Relaxed surfaces of SLa2Ni2 (R-3m)

Miller indices refer to the conventional cell with roughly a = 4.1 Å, c = 23.4 Å. A slab's termination, or an adsorbate's site, needn't be the most stable one. Unless it was free, the lattice is the bulk crystal's, which may come from another functional.

A (01-15) slab (12 La, 12 Ni and 6 S atoms), relaxed in RPBE:
30
Lattice="4.1189 0 0 0 19.6568 0 0 0 22.2146" pbc="T T F"
Ni 0 4.37 8.114
Ni 2.059 14.199 8.114
La 2.059 6.413 8.195
S 0 8.635 8.187
La 0 16.241 8.195
S 2.059 18.463 8.187
La 0 1.12 8.518
La 2.059 10.949 8.518
Ni 2.059 3.293 8.716
Ni 0 13.121 8.716
Ni 2.059 1.99 10.696
Ni 0 11.818 10.696
La 0 4.21 10.896
La 2.059 14.039 10.896
S 2.059 6.473 11.107
S 0 16.301 11.107
La 0 8.736 11.319
La 2.059 18.564 11.319
Ni 0 1.128 11.518
Ni 2.059 10.956 11.518
Ni 2.059 9.653 13.499
Ni 0 19.482 13.499
La 2.059 1.997 13.696
La 0 11.826 13.696
S 0 4.311 14.027
La 2.059 6.533 14.02
S 2.059 14.14 14.027
La 0 16.362 14.02
Ni 0 8.576 14.101
Ni 2.059 18.404 14.101

A (01-15) slab with N added as an adsorbate (24 La, 1 N, 24 Ni and 12 S atoms), relaxed in RPBE with the first 32 atoms held:
61
Lattice="8.2378 0 0 0 19.6568 0 0 0 22.2146" pbc="T T F"
Ni 0 4.37 6.864
Ni 4.119 4.37 6.864
La 2.059 6.413 6.945
La 6.178 6.413 6.945
S 0 8.635 6.937
S 4.119 8.635 6.937
Ni 2.059 14.199 6.864
Ni 6.178 14.199 6.864
La 0 16.241 6.945
La 4.119 16.241 6.945
S 2.059 18.463 6.937
S 6.178 18.463 6.937
La 0 1.12 7.268
La 4.119 1.12 7.268
La 2.059 10.949 7.268
La 6.178 10.949 7.268
Ni 2.059 3.293 7.466
Ni 6.178 3.293 7.466
Ni 0 13.121 7.466
Ni 4.119 13.121 7.466
Ni 2.059 1.99 9.446
Ni 6.178 1.99 9.446
Ni 0 11.818 9.446
Ni 4.119 11.818 9.446
La 0 4.21 9.646
La 4.119 4.21 9.646
La 2.059 14.039 9.646
La 6.178 14.039 9.646
S 2.059 6.473 9.857
S 6.178 6.473 9.857
S 0 16.301 9.857
S 4.119 16.301 9.857
La 4.119 8.749 10.095
La 2.058 18.562 10.053
La 6.181 18.562 10.053
Ni 0 1.11 10.242
Ni 4.119 1.103 10.234
La 0 8.679 10.295
Ni 2.066 10.99 10.254
Ni 6.172 10.991 10.255
Ni 0.002 19.466 12.218
Ni 4.121 19.477 12.224
Ni 2.144 9.839 12.302
Ni 6.095 9.838 12.302
La 0.001 11.997 12.433
La 2.062 1.976 12.464
La 6.175 1.975 12.465
N 0 7.448 12.462
La 4.12 11.84 12.521
S 4.117 4.186 12.748
S 8.235 4.123 12.835
La 1.991 6.507 12.814
La 6.247 6.505 12.814
Ni 4.119 8.645 12.841
S 2.081 14.217 12.796
S 6.164 14.217 12.796
La 0.003 16.395 12.779
La 4.121 16.394 12.782
Ni 2.062 18.423 12.839
Ni 6.18 18.423 12.84
Ni 0.001 9.207 13.15

A (01-15) slab with N added as an adsorbate (24 La, 1 N, 24 Ni and 12 S atoms), relaxed in RPBE with the first 32 atoms held:
61
Lattice="8.2378 0 0 0 19.6568 0 0 0 22.2146" pbc="T T F"
Ni 0 4.37 6.864
Ni 4.119 4.37 6.864
La 2.059 6.413 6.945
La 6.178 6.413 6.945
S 0 8.635 6.937
S 4.119 8.635 6.937
Ni 2.059 14.199 6.864
Ni 6.178 14.199 6.864
La 0 16.241 6.945
La 4.119 16.241 6.945
S 2.059 18.463 6.937
S 6.178 18.463 6.937
La 0 1.12 7.268
La 4.119 1.12 7.268
La 2.059 10.949 7.268
La 6.178 10.949 7.268
Ni 2.059 3.293 7.466
Ni 6.178 3.293 7.466
Ni 0 13.121 7.466
Ni 4.119 13.121 7.466
Ni 2.059 1.99 9.446
Ni 6.178 1.99 9.446
Ni 0 11.818 9.446
Ni 4.119 11.818 9.446
La 0 4.21 9.646
La 4.119 4.21 9.646
La 2.059 14.039 9.646
La 6.178 14.039 9.646
S 2.059 6.473 9.857
S 6.178 6.473 9.857
S 0 16.301 9.857
S 4.119 16.301 9.857
La 0 8.755 10.049
La 4.119 8.756 10.048
La 2.025 18.588 10.109
La 6.212 18.588 10.109
Ni 2.06 10.957 10.243
Ni 6.178 10.957 10.243
Ni 4.119 1.174 10.301
Ni 0 1.12 10.41
Ni 2.066 9.682 12.22
Ni 6.171 9.683 12.22
N 8.237 1.365 12.341
Ni 4.115 19.502 12.274
Ni 8.233 19.175 12.397
La 0.001 11.808 12.455
La 4.119 11.819 12.461
La 2.083 2.082 12.615
La 6.153 2.084 12.613
S 4.118 4.482 12.824
S 8.236 4.569 12.814
La 2.057 6.612 12.788
La 6.179 6.612 12.788
Ni 0 8.671 12.843
S 2.073 14.08 12.782
S 6.167 14.079 12.781
La 0.002 16.193 12.78
La 4.12 16.362 12.787
Ni 4.119 8.651 12.852
Ni 2.161 18.304 12.91
Ni 6.071 18.305 12.912

A (01-15) slab (24 La, 24 Ni and 12 S atoms), relaxed in RPBE with the first 32 atoms held:
60
Lattice="8.2378 0 0 0 19.6568 0 0 0 22.2146" pbc="T T F"
Ni 0 4.37 6.864
Ni 4.119 4.37 6.864
La 2.059 6.413 6.945
La 6.178 6.413 6.945
S 0 8.635 6.937
S 4.119 8.635 6.937
Ni 2.059 14.199 6.864
Ni 6.178 14.199 6.864
La 0 16.241 6.945
La 4.119 16.241 6.945
S 2.059 18.463 6.937
S 6.178 18.463 6.937
La 0 1.12 7.268
La 4.119 1.12 7.268
La 2.059 10.949 7.268
La 6.178 10.949 7.268
Ni 2.059 3.293 7.466
Ni 6.178 3.293 7.466
Ni 0 13.121 7.466
Ni 4.119 13.121 7.466
Ni 2.059 1.99 9.446
Ni 6.178 1.99 9.446
Ni 0 11.818 9.446
Ni 4.119 11.818 9.446
La 0 4.21 9.646
La 4.119 4.21 9.646
La 2.059 14.039 9.646
La 6.178 14.039 9.646
S 2.059 6.473 9.857
S 6.178 6.473 9.857
S 0 16.301 9.857
S 4.119 16.301 9.857
La 0 8.737 10.071
La 4.119 8.737 10.068
La 2.059 18.567 10.068
La 6.178 18.567 10.068
Ni 0 1.13 10.268
Ni 4.119 1.131 10.268
Ni 2.059 10.959 10.27
Ni 6.179 10.959 10.27
Ni 2.061 9.661 12.247
Ni 6.176 9.66 12.247
Ni 0 19.488 12.249
Ni 4.119 19.486 12.247
La 2.059 2 12.449
La 6.178 2 12.449
La 0 11.835 12.446
La 4.119 11.832 12.447
S -0.001 4.315 12.776
S 4.118 4.316 12.78
La 2.06 6.532 12.767
La 6.176 6.532 12.767
Ni 0 8.589 12.848
Ni 4.118 8.575 12.844
S 2.06 14.145 12.777
S 6.18 14.145 12.777
La 0.001 16.363 12.771
La 4.12 16.362 12.77
Ni 2.059 18.409 12.845
Ni 6.179 18.409 12.845

A (01-15) slab with NH2 added as an adsorbate (2 H, 24 La, 1 N, 24 Ni and 12 S atoms), relaxed in RPBE with the first 32 atoms held:
63
Lattice="8.2378 0 0 0 19.6568 0 0 0 22.2146" pbc="T T F"
Ni 0 4.37 6.864
Ni 4.119 4.37 6.864
La 2.059 6.413 6.945
La 6.178 6.413 6.945
S 0 8.635 6.937
S 4.119 8.635 6.937
Ni 2.059 14.199 6.864
Ni 6.178 14.199 6.864
La 0 16.241 6.945
La 4.119 16.241 6.945
S 2.059 18.463 6.937
S 6.178 18.463 6.937
La 0 1.12 7.268
La 4.119 1.12 7.268
La 2.059 10.949 7.268
La 6.178 10.949 7.268
Ni 2.059 3.293 7.466
Ni 6.178 3.293 7.466
Ni 0 13.121 7.466
Ni 4.119 13.121 7.466
Ni 2.059 1.99 9.446
Ni 6.178 1.99 9.446
Ni 0 11.818 9.446
Ni 4.119 11.818 9.446
La 0 4.21 9.646
La 4.119 4.21 9.646
La 2.059 14.039 9.646
La 6.178 14.039 9.646
S 2.059 6.473 9.857
S 6.178 6.473 9.857
S 0 16.301 9.857
S 4.119 16.301 9.857
La 0 8.736 10.07
La 4.12 8.735 10.07
La 2.08 18.559 10.078
La 6.168 18.556 10.071
Ni 8.218 1.16 10.249
Ni 4.134 1.138 10.258
Ni 2.06 10.948 10.262
Ni 6.179 10.954 10.27
Ni 2.064 9.657 12.249
Ni 0.112 19.438 12.154
Ni 4.027 19.427 12.183
Ni 6.181 9.65 12.252
La 2.039 1.961 12.44
La 6.151 2.006 12.418
La 0.004 11.825 12.45
La 4.13 11.815 12.446
S 2.069 14.113 12.742
S 4.117 4.304 12.78
S 8.227 4.303 12.778
La 2.057 6.521 12.769
La 6.177 6.524 12.77
Ni 0.005 8.57 12.846
Ni 4.12 8.569 12.845
S 6.22 14.147 12.788
La 0.074 16.394 12.779
Ni 6.199 18.549 12.812
La 4.142 16.322 12.895
Ni 1.935 18.282 13.233
N 2.788 17.253 14.749
H 3.183 17.999 15.333
H 2.204 16.701 15.387

A (01-15) slab with NH2 added as an adsorbate (2 H, 24 La, 1 N, 24 Ni and 12 S atoms), relaxed in RPBE with the first 32 atoms held:
63
Lattice="8.2378 0 0 0 19.6568 0 0 0 22.2146" pbc="T T F"
Ni 0 4.37 6.864
Ni 4.119 4.37 6.864
La 2.059 6.413 6.945
La 6.178 6.413 6.945
S 0 8.635 6.937
S 4.119 8.635 6.937
Ni 2.059 14.199 6.864
Ni 6.178 14.199 6.864
La 0 16.241 6.945
La 4.119 16.241 6.945
S 2.059 18.463 6.937
S 6.178 18.463 6.937
La 0 1.12 7.268
La 4.119 1.12 7.268
La 2.059 10.949 7.268
La 6.178 10.949 7.268
Ni 2.059 3.293 7.466
Ni 6.178 3.293 7.466
Ni 0 13.121 7.466
Ni 4.119 13.121 7.466
Ni 2.059 1.99 9.446
Ni 6.178 1.99 9.446
Ni 0 11.818 9.446
Ni 4.119 11.818 9.446
La 0 4.21 9.646
La 4.119 4.21 9.646
La 2.059 14.039 9.646
La 6.178 14.039 9.646
S 2.059 6.473 9.857
S 6.178 6.473 9.857
S 0 16.301 9.857
S 4.119 16.301 9.857
La 0 8.727 10.055
La 4.119 8.694 10.107
La 2.06 18.559 10.062
La 6.178 18.559 10.062
Ni 0 1.094 10.235
Ni 2.072 10.978 10.249
Ni 6.166 10.978 10.249
Ni 4.119 1.119 10.261
Ni 2.133 9.655 12.191
Ni 6.105 9.655 12.191
Ni 0 19.482 12.238
Ni 4.119 19.471 12.243
La 2.073 1.975 12.44
La 6.164 1.975 12.44
La 0 11.847 12.407
La 4.119 11.842 12.463
S 0 4.171 12.635
Ni 0 8.85 12.731
S 4.119 4.34 12.8
S 2.064 14.147 12.781
S 6.173 14.147 12.781
La 0 16.361 12.77
La 4.119 16.36 12.773
Ni 2.057 18.398 12.841
Ni 6.181 18.398 12.841
Ni 4.119 8.625 12.917
La 1.945 6.514 12.967
La 6.292 6.514 12.967
N 0 6.618 14.657
H 0 5.783 15.258
H 0 7.424 15.292

A (01-15) slab with NH2 added as an adsorbate (2 H, 24 La, 1 N, 24 Ni and 12 S atoms), relaxed in RPBE with the first 32 atoms held:
63
Lattice="8.2378 0 0 0 19.6568 0 0 0 22.2146" pbc="T T F"
Ni 0 4.37 6.864
Ni 4.119 4.37 6.864
La 2.059 6.413 6.945
La 6.178 6.413 6.945
S 0 8.635 6.937
S 4.119 8.635 6.937
Ni 2.059 14.199 6.864
Ni 6.178 14.199 6.864
La 0 16.241 6.945
La 4.119 16.241 6.945
S 2.059 18.463 6.937
S 6.178 18.463 6.937
La 0 1.12 7.268
La 4.119 1.12 7.268
La 2.059 10.949 7.268
La 6.178 10.949 7.268
Ni 2.059 3.293 7.466
Ni 6.178 3.293 7.466
Ni 0 13.121 7.466
Ni 4.119 13.121 7.466
Ni 2.059 1.99 9.446
Ni 6.178 1.99 9.446
Ni 0 11.818 9.446
Ni 4.119 11.818 9.446
La 0 4.21 9.646
La 4.119 4.21 9.646
La 2.059 14.039 9.646
La 6.178 14.039 9.646
S 2.059 6.473 9.857
S 6.178 6.473 9.857
S 0 16.301 9.857
S 4.119 16.301 9.857
La 0 8.733 10.063
La 4.119 8.736 10.063
La 2.032 18.532 10.098
La 6.206 18.532 10.098
Ni 4.119 1.14 10.234
Ni 0 1.136 10.269
Ni 2.06 10.942 10.254
Ni 6.177 10.942 10.254
Ni 2.057 9.654 12.243
Ni 6.181 9.654 12.243
Ni 0 19.472 12.231
Ni 4.119 19.537 12.212
La 2.058 2.007 12.444
La 6.18 2.007 12.444
La 0 11.807 12.442
La 4.119 11.819 12.459
S 2.105 14.099 12.73
S 6.133 14.099 12.73
S 0 4.319 12.779
S 4.119 4.317 12.772
La 2.06 6.535 12.773
La 6.178 6.535 12.773
Ni 0 8.572 12.84
Ni 4.119 8.572 12.838
La 4.119 16.363 12.814
Ni 2.101 18.477 12.827
Ni 6.137 18.477 12.827
La 0 16.284 13.203
N 0 16.283 15.488
H 0 17.141 16.047
H 0 15.508 16.156
